Relaxed structures from a DFT study of these cases:
- a 2-atom Ni cluster on monolayer MoSe2
- a single Ni adatom on monolayer MoSe2
- a 3-atom Ni cluster on monolayer MoSe2
- a 4-atom Ni cluster on monolayer MoSe2
- a 5-atom Ni cluster on monolayer MoSe2
- a 6-atom Ni cluster on monolayer MoSe2

They can include metastable forms and reference structures, such as a clean host or a free molecule. Learned potentials proposed many of the starting structures, and made any amorphous part.

A slab (Mo16Ni5Se32, net moment 2 μB), relaxed in r2SCAN+rVV10:
53
Lattice="13.2152 0 0 6.6076 11.4447 0 0 0 21.8" pbc="T T F"
Se 1.636 0.98 1.956
Se 4.978 0.966 2.034
Se 8.251 0.955 2.034
Se 11.567 0.971 1.969
Se 3.307 3.816 2.018
Se 6.605 3.807 2.032
Se 9.906 3.811 2.017
Se 13.213 3.818 2.014
Se 4.936 6.675 1.966
Se 8.277 6.672 1.967
Se 11.566 6.672 2.013
Se 14.862 6.672 2.012
Se 6.608 9.538 1.962
Se 9.926 9.511 1.955
Se 13.218 9.538 2.017
Se 16.508 9.522 1.967
Mo 13.216 0.008 3.62
Mo 6.604 5.78 3.624
Mo 8.267 8.581 3.619
Mo 18.167 8.582 3.622
Mo 9.855 11.412 3.593
Mo 16.565 11.413 3.626
Mo 1.652 2.855 3.666
Mo 4.931 2.893 3.682
Mo 8.279 2.873 3.673
Mo 11.56 2.853 3.666
Mo 3.311 5.728 3.664
Mo 9.903 5.723 3.665
Mo 13.213 5.721 3.675
Mo 11.557 8.586 3.664
Mo 14.876 8.586 3.664
Mo 13.23 11.406 3.683
Se 1.641 0.931 5.295
Se 4.854 0.895 5.264
Se 8.382 0.885 5.35
Se 11.588 0.932 5.299
Se 13.212 3.806 5.322
Se 6.609 3.958 5.345
Se 4.959 6.709 5.301
Se 8.253 6.709 5.298
Se 11.553 6.677 5.322
Se 14.874 6.679 5.321
Se 6.61 9.538 5.266
Se 9.886 9.538 5.294
Se 16.548 9.523 5.302
Se 9.951 3.838 5.392
Se 3.236 3.857 5.413
Se 13.218 9.454 5.412
Ni 8.139 2.796 6.43
Ni 6.639 0.053 6.45
Ni 5.027 2.861 6.451
Ni 4.623 0.766 7.539
Ni 6.589 1.882 7.962

A slab (Mo16Ni5Se32, net moment 2 μB), relaxed in r2SCAN+rVV10:
53
Lattice="13.2152 0 0 6.6076 11.4447 0 0 0 21.8" pbc="T T F"
Se 4.947 0.924 1.948
Se 6.629 3.837 1.948
Se 11.573 0.945 1.969
Se 1.646 0.967 2.015
Se 8.265 0.952 1.957
Se 3.287 3.824 2.037
Se 9.919 3.827 1.971
Se 4.941 6.674 2.015
Se 8.257 6.68 2
Se 11.573 6.67 2.018
Se 6.605 9.539 2.006
Se 9.906 9.537 1.999
Se 13.209 9.525 1.971
Se 16.531 9.533 1.969
Se 13.229 3.829 2.051
Se 14.862 6.656 2.051
Mo 5.021 2.824 3.589
Mo 11.529 2.829 3.637
Mo 8.262 2.865 3.615
Mo 14.878 8.629 3.637
Mo 13.213 11.44 3.615
Mo 16.523 11.443 3.625
Mo 3.31 0.004 3.654
Mo 13.203 0.008 3.659
Mo 1.645 2.83 3.691
Mo 3.327 5.745 3.691
Mo 6.606 5.715 3.654
Mo 9.907 5.718 3.656
Mo 13.187 5.739 3.698
Mo 8.259 8.585 3.661
Mo 11.565 8.59 3.656
Mo 18.158 8.59 3.659
Se 4.984 0.948 5.286
Se 11.536 0.938 5.306
Se 8.257 0.955 5.267
Se 3.427 3.744 5.274
Se 6.627 3.793 5.287
Se 9.887 3.798 5.294
Se 8.255 6.67 5.311
Se 6.601 9.541 5.311
Se 9.914 9.544 5.311
Se 13.218 9.566 5.293
Se 16.519 9.569 5.307
Se 1.652 0.87 5.399
Se 13.1 3.756 5.388
Se 5.028 6.718 5.399
Se 11.476 6.726 5.393
Se 14.861 6.805 5.388
Ni 13.222 5.718 6.416
Ni 14.874 2.916 6.468
Ni 16.475 5.689 6.468
Ni 3.649 3.616 7.577
Ni 14.846 4.781 7.866

A slab (Mo16Ni5Se32, net moment 2 μB), relaxed in r2SCAN+rVV10:
53
Lattice="13.2152 0 0 6.6076 11.4447 0 0 0 21.8" pbc="T T F"
Se 3.234 3.858 1.749
Se 6.681 3.904 1.74
Se 4.884 0.967 1.821
Se 1.665 0.898 1.901
Se 11.563 0.924 1.903
Se 8.287 0.966 1.938
Se 13.205 3.819 1.878
Se 9.953 3.853 1.852
Se 4.936 6.718 1.89
Se 8.275 6.741 1.903
Se 14.834 6.702 1.926
Se 6.593 9.527 1.935
Se 11.595 6.739 1.952
Se 16.422 9.527 2.073
Se 9.978 9.562 2.098
Se 13.2 9.678 2.367
Mo 4.984 2.965 3.293
Mo 1.659 2.831 3.494
Mo 11.573 2.849 3.537
Mo 8.275 2.934 3.491
Mo 3.3 5.681 3.515
Mo 6.603 5.718 3.508
Mo 9.923 5.729 3.543
Mo 13.222 5.685 3.591
Mo 8.227 8.592 3.617
Mo 18.164 8.574 3.603
Mo 6.604 11.432 3.579
Mo 3.313 0.101 3.663
Mo 9.986 0.057 3.666
Mo 6.495 0.518 3.663
Mo 11.533 8.43 3.819
Mo 14.884 8.388 3.786
Ni 14.508 10.538 4.965
Se 3.365 3.693 5.118
Se 6.57 3.756 5.143
Ni 11.851 10.643 5.096
Se 9.921 3.843 5.173
Se 13.235 3.758 5.19
Se 4.958 6.623 5.194
Se 8.226 6.631 5.207
Se 1.594 1.014 5.268
Se 11.632 0.998 5.268
Se 14.93 6.442 5.314
Se 11.528 6.469 5.324
Se 6.582 9.535 5.264
Se 8.45 1.239 5.415
Se 9.804 9.478 5.425
Se 16.588 9.516 5.375
Ni 4.919 1.8 5.495
Se 13.19 8.926 5.795
Ni 3.417 0.164 6.359
Ni 6.576 0.474 6.503
Se 4.868 1.183 7.767

A slab (Mo16Ni5Se32), relaxed in PBEsol:
53
Lattice="13.0708 0 0 6.5354 11.3196 0 0 0 21.5617" pbc="T T F"
Se 1.626 0.948 1.899
Se 4.905 0.957 1.901
Se 3.276 3.789 1.927
Se 6.531 3.785 1.94
Se 8.157 6.601 1.939
Se 6.524 9.418 1.929
Se 9.793 9.423 1.901
Se 13.09 9.422 1.915
Se 8.183 0.932 1.973
Se 11.427 0.922 1.971
Se 9.803 3.773 2.002
Se 13.084 3.792 1.97
Se 4.893 6.609 1.953
Se 11.453 6.598 1.973
Se 14.694 6.605 1.981
Se 16.333 9.441 1.982
Mo 3.266 0.001 3.553
Mo 1.673 2.815 3.592
Mo 4.898 2.831 3.594
Mo 8.11 2.82 3.609
Mo 11.484 2.803 3.61
Mo 3.27 5.654 3.623
Mo 6.529 5.663 3.615
Mo 9.782 5.715 3.609
Mo 13.082 5.663 3.643
Mo 4.908 8.491 3.625
Mo 8.167 8.492 3.594
Mo 11.44 8.534 3.581
Mo 14.689 8.498 3.636
Mo 6.568 11.294 3.593
Mo 13.034 11.296 3.581
Mo 16.341 11.309 3.644
Se 1.677 0.918 5.243
Se 4.87 0.935 5.237
Se 9.803 3.773 5.213
Se 9.794 9.464 5.237
Se 8.031 0.884 5.325
Se 11.566 0.888 5.346
Se 13.184 3.69 5.344
Se 3.281 3.76 5.272
Se 6.452 3.812 5.336
Se 4.901 6.602 5.284
Se 8.095 6.655 5.336
Se 11.419 6.753 5.325
Se 6.555 9.428 5.273
Se 13.048 9.447 5.273
Se 14.768 6.633 5.359
Se 16.343 9.362 5.359
Ni 9.794 0.072 6.327
Ni 13.002 5.63 6.327
Ni 8.209 2.828 6.351
Ni 11.399 2.854 6.389
Ni 9.826 5.626 6.351

A slab (Mo16Ni5Se32), relaxed in rev-vdW-DF2:
53
Lattice="13.2148 0 0 6.6074 11.4444 0 0 0 21.7994" pbc="T T F"
Se 1.643 0.959 1.929
Se 4.961 0.966 1.931
Se 9.903 9.526 1.931
Se 13.232 9.527 1.945
Se 8.272 0.944 2.007
Se 11.555 0.935 2.005
Se 3.31 3.827 1.955
Se 6.605 3.824 1.971
Se 9.911 3.814 2.037
Se 13.226 3.831 2.004
Se 4.949 6.682 1.977
Se 8.25 6.673 1.971
Se 11.577 6.67 2.006
Se 14.854 6.679 2.009
Se 6.598 9.524 1.957
Se 16.512 9.545 2.011
Mo 3.302 0.001 3.591
Mo 1.691 2.845 3.632
Mo 4.95 2.861 3.632
Mo 8.257 8.588 3.631
Mo 11.566 8.627 3.623
Mo 6.641 11.419 3.633
Mo 13.178 11.42 3.623
Mo 11.609 2.834 3.655
Mo 8.201 2.852 3.654
Mo 3.308 5.715 3.656
Mo 6.6 5.727 3.652
Mo 13.226 5.726 3.683
Mo 9.89 5.777 3.653
Mo 4.964 8.583 3.66
Mo 14.85 8.593 3.673
Mo 16.521 11.433 3.684
Se 1.697 0.928 5.292
Se 4.923 0.945 5.285
Se 3.318 3.804 5.318
Se 9.911 3.814 5.279
Se 4.954 6.675 5.328
Se 6.626 9.531 5.319
Se 9.902 9.57 5.285
Se 13.192 9.55 5.321
Se 8.125 0.895 5.38
Se 11.688 0.898 5.398
Se 13.327 3.735 5.397
Se 6.521 3.855 5.382
Se 8.182 6.729 5.382
Se 14.935 6.706 5.403
Se 11.546 6.822 5.379
Se 16.525 9.463 5.404
Ni 9.903 0.064 6.398
Ni 8.291 2.861 6.425
Ni 9.93 5.694 6.426
Ni 13.154 5.697 6.398
Ni 11.529 2.883 6.465

A slab (Mo16Ni5Se32, net moment 2 μB), relaxed in PBEsol:
53
Lattice="13.0708 0 0 6.5354 11.3196 0 0 0 21.5617" pbc="T T F"
Se 1.623 0.97 1.909
Se 11.441 0.964 1.918
Se 4.881 6.599 1.912
Se 8.19 6.598 1.917
Se 6.539 9.435 1.91
Se 9.821 9.411 1.908
Se 16.324 9.418 1.912
Se 8.157 0.948 1.998
Se 4.927 0.958 2.001
Se 3.274 3.772 1.972
Se 6.534 3.761 1.997
Se 9.79 3.765 1.975
Se 13.067 3.775 1.967
Se 11.437 6.598 1.967
Se 14.698 6.599 1.961
Se 13.073 9.439 1.971
Mo 13.073 0.009 3.575
Mo 1.635 2.823 3.625
Mo 11.431 2.821 3.627
Mo 3.275 5.666 3.619
Mo 6.531 5.722 3.581
Mo 9.792 5.659 3.626
Mo 13.068 5.658 3.632
Mo 8.178 8.488 3.575
Mo 11.431 8.493 3.624
Mo 14.714 8.492 3.619
Mo 17.968 8.488 3.572
Mo 9.747 11.287 3.562
Mo 16.389 11.285 3.582
Mo 8.188 2.841 3.65
Mo 4.875 2.862 3.654
Mo 13.085 11.28 3.655
Se 4.793 0.881 5.239
Se 6.536 9.433 5.225
Se 1.619 0.921 5.263
Se 8.306 0.863 5.314
Se 11.465 0.92 5.264
Se 13.067 3.764 5.288
Se 6.535 3.934 5.31
Se 4.902 6.641 5.262
Se 8.163 6.64 5.263
Se 11.427 6.604 5.287
Se 14.711 6.607 5.284
Se 9.777 9.431 5.262
Se 16.371 9.415 5.263
Se 3.186 3.826 5.377
Se 9.853 3.802 5.366
Se 13.075 9.333 5.377
Ni 6.565 0.044 6.416
Ni 4.962 2.833 6.417
Ni 8.055 2.767 6.396
Ni 4.576 0.759 7.504
Ni 6.516 1.865 7.922

A slab (Mo16Ni5Se32, net moment 2 μB), relaxed in rev-vdW-DF2:
53
Lattice="13.2148 0 0 6.6074 11.4444 0 0 0 21.7994" pbc="T T F"
Se 1.64 0.98 1.94
Se 11.568 0.972 1.949
Se 4.936 6.673 1.943
Se 8.278 6.672 1.948
Se 6.611 9.54 1.943
Se 9.927 9.514 1.939
Se 16.505 9.523 1.943
Se 4.982 0.969 2.031
Se 8.248 0.957 2.029
Se 3.31 3.813 2.004
Se 6.605 3.804 2.029
Se 9.898 3.807 2.006
Se 13.212 3.815 1.996
Se 11.562 6.672 1.995
Se 14.861 6.672 1.99
Se 13.217 9.543 2.003
Mo 13.218 0.009 3.617
Mo 6.602 5.786 3.62
Mo 8.268 8.582 3.617
Mo 18.166 8.581 3.613
Mo 9.856 11.412 3.599
Mo 16.57 11.409 3.622
Mo 1.652 2.854 3.664
Mo 4.929 2.893 3.696
Mo 8.278 2.872 3.691
Mo 11.558 2.851 3.665
Mo 3.311 5.729 3.659
Mo 9.9 5.723 3.665
Mo 13.212 5.72 3.669
Mo 11.556 8.587 3.663
Mo 14.876 8.585 3.659
Mo 13.229 11.404 3.696
Se 1.639 0.931 5.311
Se 4.85 0.892 5.292
Se 11.591 0.931 5.313
Se 13.21 3.807 5.336
Se 4.956 6.713 5.312
Se 8.253 6.711 5.312
Se 11.554 6.676 5.335
Se 14.872 6.678 5.332
Se 6.607 9.537 5.275
Se 9.885 9.537 5.311
Se 16.551 9.519 5.313
Se 8.393 0.875 5.363
Se 9.963 3.845 5.414
Se 3.222 3.867 5.426
Se 6.607 3.972 5.359
Se 13.219 9.437 5.425
Ni 6.64 0.044 6.494
Ni 8.145 2.798 6.468
Ni 5.017 2.867 6.495
Ni 4.629 0.769 7.598
Ni 6.59 1.886 8.022

A slab (Mo16Ni6Se32, net moment 4 μB), relaxed in r2SCAN+rVV10:
54
Lattice="13.2152 0 0 6.6076 11.4447 0 0 0 21.8" pbc="T T F"
Se 1.662 0.978 1.924
Se 4.992 0.946 1.983
Se 8.263 0.92 2.026
Se 11.517 0.969 1.977
Se 3.313 3.83 1.97
Se 6.617 3.785 1.963
Se 9.902 3.812 1.982
Se 13.204 3.831 1.973
Se 4.935 6.694 1.999
Se 8.259 6.664 1.983
Se 11.57 6.693 2.035
Se 14.862 6.699 2.018
Se 6.57 9.538 1.98
Se 9.958 9.536 1.994
Se 13.227 9.515 2.071
Se 16.517 9.513 2.07
Mo 3.302 0.045 3.612
Mo 13.213 0.063 3.582
Mo 4.962 2.858 3.632
Mo 11.553 2.872 3.641
Mo 14.867 2.866 3.607
Mo 6.582 5.692 3.61
Mo 9.911 5.696 3.641
Mo 8.261 8.599 3.599
Mo 8.262 2.851 3.652
Mo 13.236 5.709 3.661
Mo 16.502 5.72 3.651
Mo 4.962 8.562 3.691
Mo 11.569 8.577 3.7
Mo 14.873 8.556 3.728
Mo 13.211 11.442 3.694
Mo 16.529 11.439 3.694
Se 6.686 9.655 5.246
Se 1.646 0.992 5.27
Se 4.936 0.973 5.307
Se 8.265 0.965 5.334
Se 11.588 0.973 5.303
Se 3.294 3.797 5.28
Se 6.605 3.802 5.29
Se 9.904 3.802 5.321
Se 13.231 3.791 5.291
Se 8.194 6.693 5.278
Se 9.83 9.629 5.304
Se 4.967 6.553 5.365
Se 11.57 6.579 5.382
Se 14.874 6.637 5.351
Se 16.535 9.537 5.433
Se 13.245 9.562 5.438
Ni 5.195 8.503 6.423
Ni 11.431 8.563 6.417
Ni 9.797 6.734 6.925
Ni 7.472 7.503 7.289
Ni 9.201 8.941 7.504
Ni 6.96 9.752 7.583

A slab (Mo16Ni6Se32), relaxed in r2SCAN+rVV10:
54
Lattice="13.2152 0 0 6.6076 11.4447 0 0 0 21.8" pbc="T T F"
Se 1.653 0.956 1.949
Se 8.257 0.943 1.986
Se 4.968 0.953 1.97
Se 11.548 0.956 1.972
Se 3.309 3.818 1.988
Se 6.612 3.791 1.974
Se 9.909 3.803 1.983
Se 13.208 3.811 1.961
Se 4.936 6.683 2.031
Se 8.27 6.678 2.014
Se 11.573 6.688 2.011
Se 14.875 6.688 1.998
Se 6.594 9.546 1.995
Se 9.931 9.54 2.01
Se 13.212 9.525 2.016
Se 16.508 9.537 2.011
Mo 3.307 0.04 3.632
Mo 13.213 0.034 3.626
Mo 4.966 2.849 3.64
Mo 8.259 2.85 3.646
Mo 11.566 2.858 3.639
Mo 14.854 2.854 3.618
Mo 6.603 5.665 3.623
Mo 9.942 5.683 3.633
Mo 13.242 5.695 3.635
Mo 8.254 8.627 3.635
Mo 6.602 0.004 3.652
Mo 9.91 0.008 3.653
Mo 16.478 5.699 3.651
Mo 11.572 8.589 3.669
Mo 14.866 8.583 3.676
Mo 18.16 8.625 3.657
Se 1.644 0.981 5.282
Se 4.959 0.955 5.301
Se 8.259 0.954 5.304
Se 11.568 0.966 5.296
Se 3.293 3.712 5.342
Se 13.227 3.793 5.289
Se 4.957 6.659 5.32
Se 8.263 6.671 5.262
Se 6.61 3.736 5.36
Se 9.914 3.733 5.363
Se 11.652 6.593 5.365
Se 14.795 6.702 5.371
Se 13.258 9.586 5.388
Se 16.469 9.583 5.382
Se 6.618 9.665 5.384
Se 9.891 9.656 5.375
Ni 3.299 5.695 6.344
Ni 11.507 8.544 6.349
Ni 6.64 5.744 6.403
Ni 9.883 5.748 6.383
Ni 8.252 8.535 6.408
Ni 4.995 8.563 6.384

A slab (Mo16Ni6Se32, net moment 4 μB), relaxed in r2SCAN+rVV10:
54
Lattice="13.2152 0 0 6.6076 11.4447 0 0 0 21.8" pbc="T T F"
Se 1.667 0.941 2.025
Se 8.242 0.942 2.028
Se 11.561 0.945 1.99
Se 3.292 3.82 1.966
Se 6.622 3.819 1.972
Se 9.907 3.805 1.986
Se 13.216 3.806 1.982
Se 4.957 6.682 1.98
Se 8.261 6.684 1.978
Se 11.562 6.669 1.959
Se 14.867 6.682 1.973
Se 6.612 9.535 1.992
Se 16.52 9.537 1.99
Se 9.901 9.561 2.027
Se 13.225 9.562 2.025
Se 4.955 0.929 2.079
Mo 4.951 2.928 3.631
Mo 11.562 2.857 3.644
Mo 14.873 2.875 3.649
Mo 6.612 5.723 3.633
Mo 9.914 5.721 3.632
Mo 13.213 5.722 3.628
Mo 16.514 5.722 3.631
Mo 4.957 8.583 3.647
Mo 11.562 8.557 3.622
Mo 8.254 2.871 3.656
Mo 8.244 8.573 3.658
Mo 14.887 8.571 3.65
Mo 9.876 11.432 3.71
Mo 13.248 11.431 3.714
Mo 16.523 11.431 3.655
Mo 19.814 11.432 3.652
Se 11.563 0.953 5.304
Se 4.956 1.083 5.345
Se 3.299 3.841 5.304
Se 6.609 3.841 5.304
Se 9.919 3.829 5.298
Se 13.208 3.83 5.295
Se 4.955 6.674 5.289
Se 8.255 6.659 5.296
Se 11.566 6.654 5.288
Se 14.874 6.658 5.293
Se 6.6 9.53 5.315
Se 16.528 9.526 5.313
Se 1.546 1.008 5.389
Se 8.358 1.002 5.394
Se 9.935 9.436 5.384
Se 13.205 9.433 5.365
Ni 9.85 11.435 6.432
Ni 13.285 11.412 6.474
Ni 11.546 9.895 7.183
Ni 4.995 1.154 7.676
Ni 10.395 11.037 8.759
Ni 12.756 11.06 8.813

A slab (Mo16Ni6Se32, net moment 2 μB), relaxed in r2SCAN+rVV10:
54
Lattice="13.2152 0 0 6.6076 11.4447 0 0 0 21.8" pbc="T T F"
Se 13.219 3.79 1.936
Se 1.674 0.944 1.996
Se 8.246 0.931 1.987
Se 11.566 0.936 1.964
Se 3.32 3.787 2.005
Se 6.603 3.804 2.031
Se 9.91 3.823 1.959
Se 4.97 6.673 1.994
Se 8.251 6.683 1.998
Se 11.521 6.705 1.972
Se 14.836 6.712 1.979
Se 6.639 9.548 1.964
Se 13.22 9.55 2.048
Se 16.493 9.534 1.996
Se 9.926 9.553 2.022
Se 4.97 0.959 2.051
Mo 9.909 0.011 3.636
Mo 8.309 2.83 3.633
Mo 14.848 2.846 3.641
Mo 11.566 2.857 3.605
Mo 6.63 5.729 3.647
Mo 9.899 5.72 3.645
Mo 13.154 5.692 3.586
Mo 16.489 5.723 3.605
Mo 4.981 8.621 3.607
Mo 6.616 11.443 3.639
Mo 3.304 0.009 3.69
Mo 6.629 0.01 3.703
Mo 4.954 2.856 3.688
Mo 8.258 8.591 3.66
Mo 11.562 8.578 3.683
Mo 14.867 8.597 3.681
Se 1.633 0.959 5.319
Se 8.301 0.953 5.328
Se 11.571 0.971 5.277
Se 9.943 3.805 5.285
Se 13.18 3.802 5.274
Se 11.555 6.648 5.302
Se 14.778 6.574 5.25
Se 4.874 6.735 5.294
Se 6.613 9.547 5.301
Se 9.901 9.534 5.331
Se 4.956 0.916 5.426
Se 6.739 3.764 5.354
Se 3.223 3.864 5.361
Se 8.299 6.706 5.385
Se 13.181 9.552 5.418
Se 16.627 9.591 5.375
Ni 4.959 3 6.395
Ni 6.478 5.704 6.378
Ni 14.963 8.508 6.389
Ni 4.077 5.276 7.041
Ni 17.141 7.646 7.158
Ni 15.303 6.364 7.52

A slab (Mo16Ni6Se32, net moment 4 μB), relaxed in r2SCAN+rVV10:
54
Lattice="13.2152 0 0 6.6076 11.4447 0 0 0 21.8" pbc="T T F"
Se 1.66 0.977 1.922
Se 4.992 0.946 1.98
Se 8.263 0.917 2.024
Se 11.516 0.965 1.976
Se 3.312 3.833 1.965
Se 6.617 3.787 1.958
Se 9.903 3.81 1.977
Se 13.203 3.834 1.972
Se 4.934 6.698 2.001
Se 8.258 6.664 1.98
Se 11.571 6.694 2.034
Se 14.861 6.701 2.02
Se 6.569 9.537 1.983
Se 9.958 9.533 1.994
Se 13.228 9.513 2.073
Se 16.516 9.511 2.072
Mo 3.303 0.046 3.608
Mo 13.214 0.062 3.584
Mo 4.963 2.859 3.627
Mo 8.262 2.851 3.647
Mo 11.554 2.869 3.638
Mo 14.867 2.868 3.604
Mo 6.583 5.693 3.606
Mo 9.91 5.695 3.638
Mo 8.262 8.597 3.6
Mo 13.235 5.71 3.664
Mo 16.501 5.721 3.652
Mo 4.963 8.565 3.696
Mo 11.569 8.578 3.702
Mo 14.874 8.555 3.733
Mo 13.21 11.441 3.693
Mo 16.53 11.438 3.694
Se 1.65 0.994 5.267
Se 4.936 0.975 5.305
Se 8.263 0.967 5.332
Se 11.588 0.974 5.304
Se 3.296 3.795 5.279
Se 6.604 3.802 5.286
Se 9.904 3.801 5.315
Se 13.23 3.79 5.291
Se 8.199 6.686 5.281
Se 9.829 9.633 5.304
Se 6.69 9.656 5.26
Se 4.967 6.551 5.368
Se 11.564 6.58 5.385
Se 14.874 6.635 5.356
Se 16.532 9.541 5.44
Se 13.245 9.565 5.442
Ni 5.177 8.51 6.413
Ni 11.431 8.569 6.415
Ni 9.806 6.755 6.942
Ni 7.486 7.492 7.285
Ni 9.191 8.949 7.515
Ni 6.926 9.712 7.635

A slab (Mo16Ni6Se32, net moment 6 μB), relaxed in r2SCAN+rVV10:
54
Lattice="13.2152 0 0 6.6076 11.4447 0 0 0 21.8" pbc="T T F"
Se 1.648 0.963 2.008
Se 4.952 0.955 1.97
Se 8.261 0.954 1.968
Se 11.568 0.963 2.008
Se 3.294 3.816 2.009
Se 6.607 3.816 1.974
Se 9.921 3.815 2.008
Se 4.948 6.671 1.991
Se 8.269 6.672 1.991
Se 11.569 6.668 2.008
Se 14.863 6.667 2.009
Se 6.609 9.547 1.991
Se 9.913 9.538 1.975
Se 13.215 9.533 1.97
Se 16.52 9.537 1.974
Se 13.216 3.815 2.08
Mo 6.606 -0.001 3.627
Mo 4.966 2.849 3.634
Mo 8.248 2.849 3.633
Mo 6.608 5.718 3.641
Mo 8.263 8.586 3.642
Mo 11.567 8.597 3.635
Mo 14.862 8.598 3.634
Mo 18.167 8.586 3.641
Mo 9.925 11.441 3.635
Mo 16.503 11.441 3.633
Mo 0 -0.001 3.666
Mo 1.7 2.832 3.687
Mo 11.514 2.833 3.687
Mo 3.305 5.723 3.666
Mo 9.911 5.723 3.665
Mo 13.214 5.779 3.687
Se 4.968 0.946 5.293
Se 8.246 0.946 5.291
Se 6.608 3.807 5.291
Se 13.215 3.815 5.312
Se 4.975 6.687 5.304
Se 8.241 6.687 5.304
Se 6.608 9.516 5.304
Se 9.919 9.542 5.294
Se 16.512 9.542 5.291
Se 13.215 9.552 5.293
Se 1.676 0.865 5.369
Se 11.539 0.864 5.367
Se 3.395 3.839 5.369
Se 9.821 3.839 5.367
Se 11.498 6.741 5.369
Se 14.934 6.743 5.369
Ni 11.565 2.862 6.517
Ni 14.866 2.864 6.52
Ni 13.217 5.72 6.519
Ni 13.215 2.456 8.129
Ni 12.038 4.496 8.129
Ni 14.395 4.497 8.13

A slab (Mo16Ni6Se32, net moment 2 μB), relaxed in PBEsol:
54
Lattice="13.0708 0 0 6.5354 11.3196 0 0 0 21.5617" pbc="T T F"
Se 1.656 0.933 1.948
Se 8.156 0.921 1.941
Se 11.439 0.925 1.918
Se 13.075 3.749 1.891
Se 9.801 3.783 1.913
Se 11.395 6.633 1.924
Se 14.673 6.643 1.94
Se 6.568 9.445 1.913
Se 4.916 0.95 2.004
Se 3.285 3.741 1.96
Se 6.529 3.763 1.993
Se 4.915 6.601 1.951
Se 8.159 6.609 1.951
Se 9.82 9.448 1.972
Se 13.08 9.443 2.003
Se 16.307 9.431 1.951
Mo 13.01 5.631 3.546
Mo 3.268 0.008 3.647
Mo 9.799 0.01 3.597
Mo 8.219 2.799 3.595
Mo 11.439 2.826 3.563
Mo 14.686 2.814 3.603
Mo 6.559 5.67 3.615
Mo 9.791 5.657 3.604
Mo 16.306 5.657 3.568
Mo 4.926 8.533 3.566
Mo 8.168 8.497 3.615
Mo 11.436 8.483 3.642
Mo 14.707 8.503 3.649
Mo 6.543 11.317 3.598
Mo 6.557 0.011 3.662
Mo 4.898 2.822 3.655
Se 11.445 0.962 5.244
Se 13.033 3.761 5.241
Se 14.617 6.494 5.228
Se 4.813 6.664 5.24
Se 1.615 0.947 5.285
Se 8.21 0.942 5.297
Se 6.672 3.722 5.318
Se 3.18 3.827 5.323
Se 9.836 3.764 5.252
Se 8.218 6.64 5.346
Se 11.43 6.575 5.269
Se 6.542 9.442 5.266
Se 9.79 9.43 5.295
Se 16.457 9.489 5.347
Se 4.9 0.893 5.387
Se 13.026 9.453 5.382
Ni 4.903 2.953 6.368
Ni 6.409 5.656 6.353
Ni 14.794 8.419 6.368
Ni 4.039 5.203 7.007
Ni 16.95 7.553 7.084
Ni 15.104 6.252 7.427

A slab (Mo16Ni6Se32, net moment 2 μB), relaxed in rev-vdW-DF2:
54
Lattice="13.2148 0 0 6.6074 11.4444 0 0 0 21.7994" pbc="T T F"
Se 11.569 0.945 1.941
Se 9.904 3.828 1.95
Se 13.218 3.793 1.923
Se 6.647 9.551 1.941
Se 1.677 0.943 1.976
Se 8.239 0.943 1.967
Se 4.972 0.952 2.035
Se 3.323 3.781 1.992
Se 6.597 3.808 2.027
Se 4.966 6.677 1.978
Se 8.245 6.679 1.99
Se 11.519 6.702 1.965
Se 14.835 6.707 1.969
Se 9.932 9.544 2.008
Se 13.226 9.54 2.037
Se 16.488 9.542 1.969
Mo 0.01 0 3.633
Mo 9.906 0.023 3.622
Mo 8.303 2.835 3.64
Mo 14.847 2.843 3.64
Mo 11.564 2.86 3.604
Mo 13.155 5.691 3.592
Mo 16.488 5.718 3.609
Mo 18.193 8.636 3.597
Mo 3.304 0.003 3.687
Mo 6.634 0.004 3.701
Mo 4.954 2.845 3.696
Mo 6.62 5.735 3.66
Mo 9.894 5.72 3.654
Mo 8.259 8.588 3.66
Mo 11.568 8.573 3.689
Mo 14.879 8.591 3.686
Se 1.634 0.956 5.332
Se 8.301 0.954 5.342
Se 11.571 0.972 5.288
Se 9.942 3.804 5.306
Se 13.179 3.798 5.293
Se 11.555 6.646 5.326
Se 14.786 6.562 5.281
Se 4.856 6.76 5.28
Se 9.901 9.53 5.349
Se 6.613 9.551 5.312
Se 4.958 0.886 5.435
Se 6.726 3.77 5.378
Se 3.226 3.86 5.367
Se 8.289 6.709 5.404
Se 13.2 9.542 5.435
Se 16.635 9.615 5.364
Ni 4.952 2.951 6.447
Ni 6.428 5.724 6.442
Ni 15.026 8.48 6.448
Ni 4.051 5.136 7.17
Ni 17.215 7.478 7.263
Ni 15.267 6.266 7.515

A slab (Mo16Ni6Se32, net moment 2 μB), relaxed in PBEsol:
54
Lattice="13.0708 0 0 6.5354 11.3196 0 0 0 21.5617" pbc="T T F"
Se 4.901 0.944 1.937
Se 8.169 0.944 1.937
Se 6.535 3.769 1.935
Se 4.897 6.601 1.938
Se 8.174 6.601 1.938
Se 6.535 9.439 1.939
Se 9.807 9.435 1.935
Se 13.071 9.432 1.937
Se 16.334 9.435 1.935
Se 1.637 0.942 1.955
Se 11.433 0.942 1.954
Se 3.271 3.771 1.954
Se 9.8 3.771 1.955
Se 13.071 3.773 2.018
Se 11.437 6.607 1.955
Se 14.704 6.607 1.954
Mo 6.535 0 3.603
Mo 1.701 2.792 3.626
Mo 4.911 2.822 3.607
Mo 8.16 2.822 3.607
Mo 11.37 2.792 3.626
Mo 3.272 5.662 3.617
Mo 6.535 5.657 3.599
Mo 9.799 5.662 3.618
Mo 13.071 5.737 3.626
Mo 8.172 8.491 3.599
Mo 11.439 8.501 3.607
Mo 14.702 8.501 3.607
Mo 17.97 8.491 3.599
Mo 6.535 11.315 3.618
Mo 9.815 11.316 3.607
Mo 16.327 11.316 3.607
Se 13.071 3.773 5.154
Se 4.91 0.938 5.271
Se 8.16 0.938 5.271
Se 6.535 3.772 5.267
Se 4.922 6.615 5.265
Se 8.149 6.615 5.266
Se 6.535 9.41 5.266
Se 9.805 9.434 5.267
Se 13.071 9.443 5.271
Se 16.337 9.434 5.267
Se 1.645 0.834 5.35
Se 11.426 0.833 5.351
Se 3.369 3.82 5.351
Se 9.702 3.819 5.351
Se 11.347 6.667 5.35
Se 14.795 6.667 5.35
Ni 11.458 2.842 6.381
Ni 14.684 2.843 6.382
Ni 13.071 5.635 6.381
Ni 13.071 2.457 8.028
Ni 11.93 4.432 8.029
Ni 14.211 4.432 8.03
